Relaxed structures from a DFT study of Ru on Al's site at the top of the slip by 1/6[11-2] on (111) in Al (Fm-3m)

They can include metastable forms and reference structures, such as a clean host or a free molecule. Learned potentials proposed many of the starting structures, and made any amorphous part.

A guest at one site (Al119Ru), relaxed in r2SCAN with the slip held:
120
Lattice="8.4746 -4.8928 0 0 9.7857 0 -0.5367 1.3211 23.1766" pbc="T T T"
Al 5.65 -1.631 1.105
Al 1.414 0.816 1.107
Al 4.236 0.817 1.106
Al 7.063 0.815 1.106
Al -0.001 3.262 1.103
Al 2.825 3.259 1.107
Al 5.652 3.262 1.103
Al 1.413 5.709 1.107
Al 4.235 5.709 1.108
Al 7.061 5.708 1.108
Al 0 8.156 1.107
Al 2.824 8.153 1.103
Al 4.234 -0.815 3.421
Al 7.061 -0.816 3.418
Al 0.003 1.632 3.419
Al 2.826 1.631 3.443
Al 5.649 1.633 3.423
Al 1.411 4.075 3.42
Al 4.238 4.076 3.42
Al 7.064 4.078 3.419
Al -0.002 6.525 3.411
Al 2.824 6.524 3.418
Al 5.649 6.522 3.411
Al 1.416 8.971 3.419
Al 7.056 -2.45 5.726
Al 5.645 0.004 5.73
Al 7.069 2.452 5.738
Al -0.01 4.899 5.729
Al 2.825 4.886 5.728
Al 5.658 4.895 5.738
Al 1.407 7.335 5.726
Al 4.237 7.327 5.729
Al 0.005 9.79 5.732
Al 2.825 0.002 5.762
Al 1.414 2.446 5.762
Al 4.243 2.45 5.764
Al 5.621 -1.622 8.041
Al -0.053 3.286 8.016
Al 5.702 3.291 8.047
Al 1.406 5.678 8.04
Al 2.819 8.096 8.016
Al 1.443 0.833 8.087
Al 4.209 0.84 8.074
Al 7.022 0.841 8.06
Al 2.831 3.225 8.073
Al 4.239 5.66 8.061
Al 7.102 5.725 8.066
Al 0.033 8.181 8.067
Ru 2.835 1.637 10.196
Al 4.2 -0.788 10.284
Al 7.059 -0.818 10.337
Al 1.418 4.032 10.283
Al 2.821 6.523 10.339
Al 5.544 1.637 10.37
Al 0.111 1.653 10.366
Al 4.19 3.982 10.37
Al 7.066 4.08 10.381
Al -0.018 6.547 10.354
Al 5.662 6.497 10.356
Al 1.487 9.053 10.365
Al 3.669 0.546 12.565
Al 2.306 2.903 12.564
Al 5.093 -1.913 12.675
Al 7.92 -1.946 12.716
Al 0.853 0.492 12.746
Al 6.526 0.517 12.705
Al 7.951 2.952 12.741
Al 0.89 5.368 12.673
Al 3.711 5.394 12.705
Al 6.532 5.409 12.741
Al 2.275 7.833 12.718
Al 5.157 2.976 12.766
Al 7.934 -3.567 15.048
Al 3.7 -1.114 15.004
Al 6.522 -1.117 15.019
Al 2.294 1.325 14.965
Al 5.1 1.315 15.015
Al 7.942 1.318 15.025
Al 0.886 3.762 15.004
Al 3.689 3.759 15.016
Al 2.294 6.207 15.019
Al 5.112 6.219 15.025
Al 0.878 8.655 15.05
Al 6.532 3.771 15.056
Al 6.522 -2.753 17.341
Al 2.292 -0.304 17.334
Al 5.113 -0.31 17.34
Al 7.943 -0.313 17.33
Al 0.882 2.137 17.333
Al 3.695 2.133 17.329
Al 6.524 2.129 17.338
Al 2.289 4.584 17.34
Al 5.106 4.586 17.338
Al 0.878 7.025 17.342
Al 3.7 7.035 17.33
Al 7.939 4.584 17.355
Al 5.112 -1.941 19.654
Al 7.939 -1.942 19.652
Al 0.876 0.506 19.657
Al 3.701 0.508 19.658
Al 6.528 0.505 19.654
Al 7.938 2.95 19.656
Al 2.29 2.951 19.657
Al 5.111 2.951 19.651
Al 0.876 5.397 19.656
Al 3.701 5.401 19.655
Al 6.522 5.399 19.657
Al 2.288 7.847 19.651
Al 7.938 -3.571 21.968
Al 3.701 -1.126 21.966
Al 6.525 -1.127 21.968
Al 2.29 1.323 21.969
Al 5.115 1.322 21.966
Al 7.937 1.321 21.969
Al 0.876 3.767 21.964
Al 3.701 3.769 21.963
Al 6.526 3.767 21.967
Al 2.287 6.213 21.969
Al 5.112 6.214 21.969
Al 0.875 8.66 21.966

A guest at one site (Al119Ru), relaxed in r2SCAN with the slip held:
120
Lattice="8.4746 -4.8928 0 0 9.7857 0 -0.5367 1.3211 23.1766" pbc="T T T"
Al 5.649 -1.631 1.11
Al 1.412 0.815 1.135
Al 4.235 0.818 1.116
Al 7.062 0.816 1.103
Al -0.001 3.258 1.113
Al 2.826 3.259 1.113
Al 5.651 3.262 1.111
Al 1.412 5.708 1.111
Al 4.237 5.709 1.103
Al 7.065 5.71 1.113
Al 0.005 8.155 1.113
Al 2.821 8.156 1.113
Al 4.231 -0.812 3.42
Al 7.056 -0.812 3.421
Al 5.656 1.634 3.42
Al 1.412 4.069 3.419
Al 4.243 4.081 3.42
Al 7.07 4.083 3.42
Al -0.001 6.518 3.421
Al 2.824 6.516 3.421
Al 5.644 6.525 3.421
Al 0.002 1.63 3.46
Al 2.824 1.631 3.459
Al 1.412 8.974 3.46
Al 7.021 -2.426 5.724
Al 5.615 0.018 5.74
Al 4.281 2.471 5.72
Al 7.093 2.468 5.743
Al 0 4.854 5.74
Al 2.822 4.853 5.74
Al 5.684 4.91 5.742
Al 1.41 7.293 5.724
Al 4.204 7.358 5.741
Al 2.79 0.022 5.783
Al 1.414 2.405 5.782
Al 0.041 9.81 5.792
Al 5.645 -1.634 8.023
Ru 1.436 0.83 8.006
Al 4.166 0.816 8.02
Al 7.058 0.818 8.027
Al 0.034 3.194 8.022
Al 2.79 3.198 8.02
Al 5.65 3.262 8.026
Al 1.407 5.707 8.023
Al 4.238 5.704 8.027
Al 7.136 5.702 8.033
Al 0.031 8.221 8.033
Al 2.783 8.218 8.022
Al 4.283 -0.846 10.332
Al 7.095 -0.828 10.305
Al 0.036 1.606 10.269
Al 2.792 1.611 10.272
Al 5.613 1.613 10.317
Al 1.409 4.132 10.333
Al 4.205 4.055 10.316
Al 5.686 6.5 10.319
Al -0.002 6.569 10.319
Al 2.83 6.56 10.306
Al 1.41 9.013 10.27
Al 7.016 4.05 10.355
Al 5.123 -1.944 12.71
Al 7.945 -1.947 12.696
Al 0.866 0.5 12.667
Al 3.696 0.51 12.684
Al 6.524 0.506 12.696
Al 2.29 2.945 12.685
Al 7.934 2.947 12.731
Al 5.12 2.955 12.712
Al 0.879 5.41 12.711
Al 3.7 5.397 12.696
Al 6.519 5.398 12.729
Al 2.286 7.854 12.698
Al 7.941 -3.572 15.026
Al 3.701 -1.123 15.026
Al 6.53 -1.124 15.023
Al 2.284 1.319 15.011
Al 5.112 1.318 15.026
Al 7.938 1.317 15.033
Al 0.879 3.767 15.026
Al 3.697 3.769 15.026
Al 6.523 3.766 15.042
Al 2.291 6.216 15.023
Al 5.109 6.215 15.032
Al 0.876 8.663 15.027
Al 6.525 -2.757 17.34
Al 2.288 -0.307 17.343
Al 5.114 -0.309 17.342
Al 7.94 -0.312 17.343
Al 0.878 2.135 17.343
Al 3.697 2.135 17.337
Al 6.525 2.135 17.344
Al 2.29 4.584 17.342
Al 5.111 4.583 17.345
Al 7.937 4.583 17.347
Al 0.876 7.029 17.339
Al 3.7 7.032 17.342
Al 5.113 -1.943 19.66
Al 7.938 -1.942 19.656
Al 0.877 0.508 19.66
Al 3.702 0.507 19.657
Al 6.525 0.505 19.661
Al 2.289 2.953 19.654
Al 5.113 2.951 19.658
Al 7.937 2.952 19.658
Al 0.875 5.398 19.661
Al 3.699 5.398 19.661
Al 6.525 5.399 19.66
Al 2.289 7.845 19.657
Al 7.939 -3.571 21.973
Al 3.701 -1.124 21.972
Al 6.524 -1.126 21.97
Al 2.286 1.322 21.973
Al 5.114 1.321 21.973
Al 7.939 1.321 21.974
Al 0.876 3.764 21.973
Al 3.702 3.768 21.97
Al 6.526 3.769 21.973
Al 2.287 6.214 21.975
Al 5.113 6.214 21.974
Al 0.875 8.659 21.97

A guest at one site (Al119Ru), relaxed in r2SCAN with the slip held:
120
Lattice="8.4746 -4.8928 0 0 9.7857 0 -0.5367 1.3211 23.1766" pbc="T T T"
Al 5.644 -1.628 1.111
Al 4.229 0.821 1.112
Al 7.057 0.819 1.111
Al 5.656 3.265 1.112
Al 1.412 5.699 1.11
Al 4.243 5.712 1.111
Al 7.07 5.713 1.111
Al 0 8.147 1.111
Al 2.825 8.147 1.111
Al 1.412 0.818 1.152
Al 0.002 3.261 1.153
Al 2.823 3.261 1.153
Al 4.204 -0.795 3.429
Al 7.02 -0.791 3.41
Al 5.615 1.65 3.429
Al 4.28 4.102 3.411
Al 7.096 4.098 3.431
Al 0.001 6.484 3.429
Al 2.823 6.483 3.428
Al 5.684 6.543 3.43
Al 1.413 8.92 3.41
Al 0.038 1.654 3.475
Al 2.788 1.653 3.475
Al 1.413 4.034 3.474
Al 7.137 -2.447 5.718
Al 5.651 -0.001 5.717
Al 2.788 0.066 5.716
Ru 1.408 2.444 5.695
Al 4.164 2.448 5.713
Al 7.062 2.447 5.717
Al 0.039 4.827 5.716
Al 2.79 4.827 5.713
Al 5.649 4.893 5.718
Al 1.412 7.341 5.717
Al 4.237 7.338 5.717
Al 0.037 9.852 5.717
Al 1.411 0.86 7.949
Al 0.038 3.238 7.948
Al 2.786 3.238 7.946
Al 5.685 -1.654 8.003
Al 4.279 0.791 8.018
Al 7.097 0.795 8.001
Al 5.614 3.244 8.003
Al 4.205 5.687 8.003
Al 7.022 5.685 8.02
Al 1.413 5.757 8.018
Al -0.001 8.198 8.003
Al 2.824 8.196 8.002
Al 4.24 -0.821 10.325
Al 7.072 -0.819 10.323
Al 0.003 1.632 10.281
Al 2.824 1.632 10.281
Al 5.653 1.634 10.328
Al 1.413 4.075 10.282
Al 4.224 4.069 10.335
Al 7.058 4.074 10.329
Al -0.003 6.53 10.326
Al 2.829 6.525 10.328
Al 5.645 6.523 10.33
Al 1.414 8.981 10.324
Al 5.113 -1.939 12.72
Al 7.938 -1.947 12.705
Al 0.87 0.508 12.705
Al 3.698 0.51 12.711
Al 6.528 0.506 12.713
Al 2.288 2.952 12.692
Al 5.116 2.951 12.724
Al 7.94 2.952 12.72
Al 0.88 5.395 12.711
Al 3.7 5.402 12.724
Al 6.522 5.396 12.721
Al 2.289 7.847 12.713
Al 7.937 -3.572 15.038
Al 3.7 -1.123 15.035
Al 6.527 -1.126 15.034
Al 2.287 1.324 15.035
Al 5.114 1.321 15.038
Al 7.941 1.319 15.037
Al 0.877 3.765 15.034
Al 3.697 3.765 15.036
Al 6.526 3.767 15.04
Al 2.288 6.215 15.038
Al 5.112 6.215 15.041
Al 0.876 8.662 15.033
Al 2.288 -0.309 17.347
Al 7.939 -0.311 17.346
Al 0.877 2.139 17.35
Al 3.701 2.137 17.349
Al 2.288 4.584 17.346
Al 7.938 4.583 17.349
Al 6.526 -2.756 17.351
Al 5.113 -0.312 17.35
Al 6.525 2.136 17.352
Al 5.112 4.582 17.351
Al 0.875 7.029 17.352
Al 3.699 7.029 17.352
Al 5.113 -1.941 19.666
Al 7.939 -1.94 19.667
Al 0.875 0.504 19.663
Al 3.701 0.506 19.665
Al 6.524 0.505 19.662
Al 2.286 2.953 19.666
Al 5.114 2.951 19.666
Al 7.939 2.953 19.667
Al 0.875 5.395 19.666
Al 3.702 5.399 19.662
Al 6.526 5.401 19.666
Al 2.287 7.845 19.667
Al 7.942 -3.571 21.981
Al 3.7 -1.125 21.969
Al 6.529 -1.124 21.981
Al 2.284 1.323 21.98
Al 5.112 1.322 21.977
Al 7.937 1.317 21.98
Al 0.875 3.766 22.002
Al 3.698 3.77 21.982
Al 6.526 3.768 21.969
Al 2.289 6.21 21.979
Al 5.114 6.215 21.977
Al 0.875 8.66 21.978

A guest at one site (Al119Ru), relaxed in r2SCAN with the slip held:
120
Lattice="8.4746 -4.8928 0 0 9.7857 0 -0.5367 1.3211 23.1766" pbc="T T T"
Al 5.617 -1.61 1.121
Al 8.434 -1.607 1.103
Al 7.028 0.834 1.121
Al 5.691 3.286 1.104
Al 1.414 5.669 1.12
Al 4.235 5.668 1.12
Al 7.096 5.727 1.122
Al 2.825 8.107 1.103
Al 0.033 8.175 1.123
Al 1.45 0.838 1.171
Al 4.2 0.837 1.17
Al 2.825 3.219 1.169
Al 4.2 -0.751 3.406
Al 7.062 -0.816 3.405
Al 0.074 1.631 3.408
Ru 2.825 1.63 3.41
Al 5.577 1.631 3.405
Al 1.45 4.013 3.406
Al 4.201 4.013 3.406
Al 7.062 4.078 3.406
Al -0.001 6.524 3.405
Al 2.825 6.524 3.406
Al 5.65 6.523 3.406
Al 1.449 9.035 3.407
Al 2.825 0.042 5.645
Al 1.449 2.424 5.643
Al 4.2 2.424 5.645
Al 7.097 -2.465 5.692
Al 5.691 -0.026 5.711
Al 7.029 2.427 5.692
Al 0.034 4.871 5.692
Al 2.824 4.942 5.71
Al 5.616 4.874 5.691
Al 1.415 7.38 5.693
Al 4.235 7.38 5.693
Al -0.041 9.762 5.71
Al 5.655 -1.635 8.011
Al 1.414 0.816 7.967
Al 4.236 0.815 7.968
Al 7.067 0.813 8.011
Al 0.008 3.259 8.009
Al 2.825 3.26 7.969
Al 5.642 3.257 8.011
Al 1.412 5.716 8.011
Al 4.237 5.714 8.012
Al 7.056 5.706 8.011
Al -0.006 8.152 8.011
Al 2.826 8.164 8.011
Al 4.239 -0.814 10.326
Al 7.063 -0.816 10.328
Al 0.004 1.631 10.324
Al 2.826 1.632 10.302
Al 5.646 1.628 10.328
Al 1.415 4.078 10.325
Al 4.232 4.076 10.327
Al 7.061 4.077 10.329
Al -0.001 6.526 10.338
Al 2.824 6.524 10.328
Al 5.651 6.522 10.338
Al 1.414 8.973 10.326
Al 5.112 -1.938 12.719
Al 7.937 -1.942 12.718
Al 0.873 0.504 12.722
Al 3.698 0.509 12.718
Al 6.527 0.508 12.72
Al 2.289 2.948 12.717
Al 5.113 2.952 12.72
Al 7.938 2.953 12.722
Al 0.878 5.396 12.72
Al 3.704 5.399 12.719
Al 6.526 5.398 12.723
Al 2.287 7.844 12.718
Al 7.938 -3.571 15.044
Al 3.7 -1.125 15.039
Al 6.526 -1.127 15.042
Al 2.289 1.323 15.043
Al 5.114 1.321 15.041
Al 7.938 1.32 15.043
Al 0.877 3.766 15.038
Al 3.701 3.768 15.038
Al 6.525 3.767 15.044
Al 2.288 6.214 15.044
Al 5.111 6.214 15.043
Al 0.875 8.66 15.042
Al 6.525 -2.757 17.356
Al 2.288 -0.311 17.354
Al 5.113 -0.309 17.355
Al 7.937 -0.31 17.353
Al 0.877 2.137 17.357
Al 3.698 2.137 17.357
Al 6.527 2.136 17.356
Al 2.288 4.58 17.356
Al 5.115 4.584 17.353
Al 7.938 4.585 17.356
Al 0.877 7.03 17.357
Al 3.7 7.03 17.357
Al 5.113 -1.941 19.662
Al 7.941 -1.939 19.673
Al 0.881 0.507 19.673
Al 3.696 0.507 19.673
Al 6.525 0.506 19.67
Al 2.288 2.951 19.694
Al 5.11 2.955 19.675
Al 7.938 2.953 19.662
Al 0.875 5.394 19.672
Al 3.701 5.395 19.672
Al 6.526 5.399 19.67
Al 2.288 7.845 19.671
Al 7.944 -3.567 21.979
Al 3.702 -1.133 21.979
Al 6.52 -1.123 21.979
Al 2.288 1.325 22.02
Al 5.106 1.326 21.979
Al 7.933 1.325 21.979
Al 0.878 3.767 22.02
Al 3.698 3.766 22.02
Al 6.531 3.77 21.98
Al 2.288 6.206 21.977
Al 5.118 6.217 21.979
Al 0.875 8.654 21.979

A guest at one site (Al119Ru), relaxed in r2SCAN with the slip held:
120
Lattice="8.4746 -4.8928 0 0 9.7857 0 -0.5367 1.3211 23.1766" pbc="T T T"
Al 5.65 -1.63 1.099
Ru 1.41 0.814 1.104
Al 4.165 0.816 1.098
Al 7.062 0.816 1.098
Al 0.037 3.2 1.099
Al 2.79 3.198 1.098
Al 5.65 3.262 1.099
Al 1.413 5.708 1.098
Al 4.238 5.708 1.099
Al 7.134 5.709 1.099
Al 0.036 8.217 1.099
Al 2.79 8.218 1.099
Al 0.037 1.61 3.336
Al 2.788 1.609 3.335
Al 1.413 9.012 3.337
Al 4.277 -0.839 3.402
Al 7.094 -0.836 3.384
Al 5.616 1.613 3.384
Al 1.412 4.124 3.401
Al 4.205 4.058 3.383
Al 7.022 4.054 3.401
Al 5.683 6.506 3.384
Al 0.002 6.563 3.385
Al 2.823 6.562 3.385
Al 7.069 -2.45 5.702
Al 2.823 0 5.664
Al 5.656 -0.003 5.703
Al 1.412 2.444 5.664
Al 4.23 2.442 5.703
Al 7.057 2.443 5.703
Al -0.001 4.9 5.703
Al 2.825 4.9 5.703
Al 5.644 4.891 5.702
Al 1.413 7.348 5.704
Al 4.242 7.335 5.703
Al 0.002 9.786 5.663
Al 5.651 -1.632 8.012
Al 1.412 0.816 7.99
Al 4.235 0.814 8.009
Al 7.063 0.816 8.02
Al 0.003 3.261 8.01
Al 2.821 3.261 8.009
Al 5.648 3.261 8.012
Al 1.412 5.709 8.012
Al 4.237 5.708 8.02
Al 7.065 5.707 8.008
Al 0 8.158 8.011
Al 2.825 8.157 8.011
Al 4.237 -0.815 10.334
Al 7.062 -0.816 10.334
Al 0.003 1.631 10.332
Al 2.824 1.63 10.331
Al 5.65 1.63 10.333
Al 1.413 4.077 10.334
Al 4.237 4.076 10.333
Al 7.062 4.077 10.337
Al 0.001 6.524 10.332
Al 2.823 6.524 10.332
Al 5.649 6.524 10.333
Al 1.413 8.973 10.333
Al 5.113 -1.942 12.726
Al 7.939 -1.942 12.722
Al 0.877 0.508 12.726
Al 3.702 0.506 12.723
Al 6.525 0.504 12.726
Al 2.289 2.952 12.721
Al 5.114 2.952 12.725
Al 7.937 2.951 12.725
Al 0.875 5.398 12.727
Al 3.699 5.399 12.725
Al 6.524 5.399 12.726
Al 2.288 7.845 12.722
Al 7.938 -3.572 15.05
Al 3.701 -1.125 15.047
Al 6.524 -1.126 15.046
Al 2.286 1.321 15.048
Al 5.115 1.321 15.049
Al 7.939 1.321 15.049
Al 0.876 3.765 15.048
Al 3.702 3.768 15.045
Al 6.526 3.769 15.048
Al 2.288 6.215 15.049
Al 5.112 6.214 15.048
Al 0.875 8.659 15.046
Al 6.528 -2.755 17.363
Al 2.285 -0.309 17.363
Al 5.112 -0.309 17.361
Al 7.937 -0.313 17.362
Al 0.876 2.136 17.383
Al 3.698 2.139 17.365
Al 6.526 2.137 17.353
Al 2.289 4.58 17.362
Al 5.114 4.584 17.36
Al 7.942 4.583 17.363
Al 0.876 7.029 17.361
Al 3.7 7.029 17.352
Al 5.107 -1.938 19.671
Al 7.941 -1.942 19.713
Al 0.876 0.51 19.712
Al 3.693 0.51 19.673
Al 6.52 0.509 19.671
Al 7.938 2.945 19.671
Al 2.285 2.951 19.713
Al 5.119 2.955 19.672
Al 0.876 5.389 19.671
Al 3.706 5.401 19.671
Al 6.533 5.403 19.671
Al 2.289 7.837 19.671
Al 3.669 -1.105 21.988
Al 6.486 -1.102 21.97
Al -0.499 1.344 22.038
Al 2.251 1.343 22.038
Al 5.08 1.339 21.988
Al 7.94 1.283 21.988
Al 0.876 3.724 22.037
Al 3.74 3.79 21.972
Al 6.557 3.787 21.99
Al 2.286 6.175 21.988
Al 5.146 6.231 21.989
Al 0.876 8.615 21.971
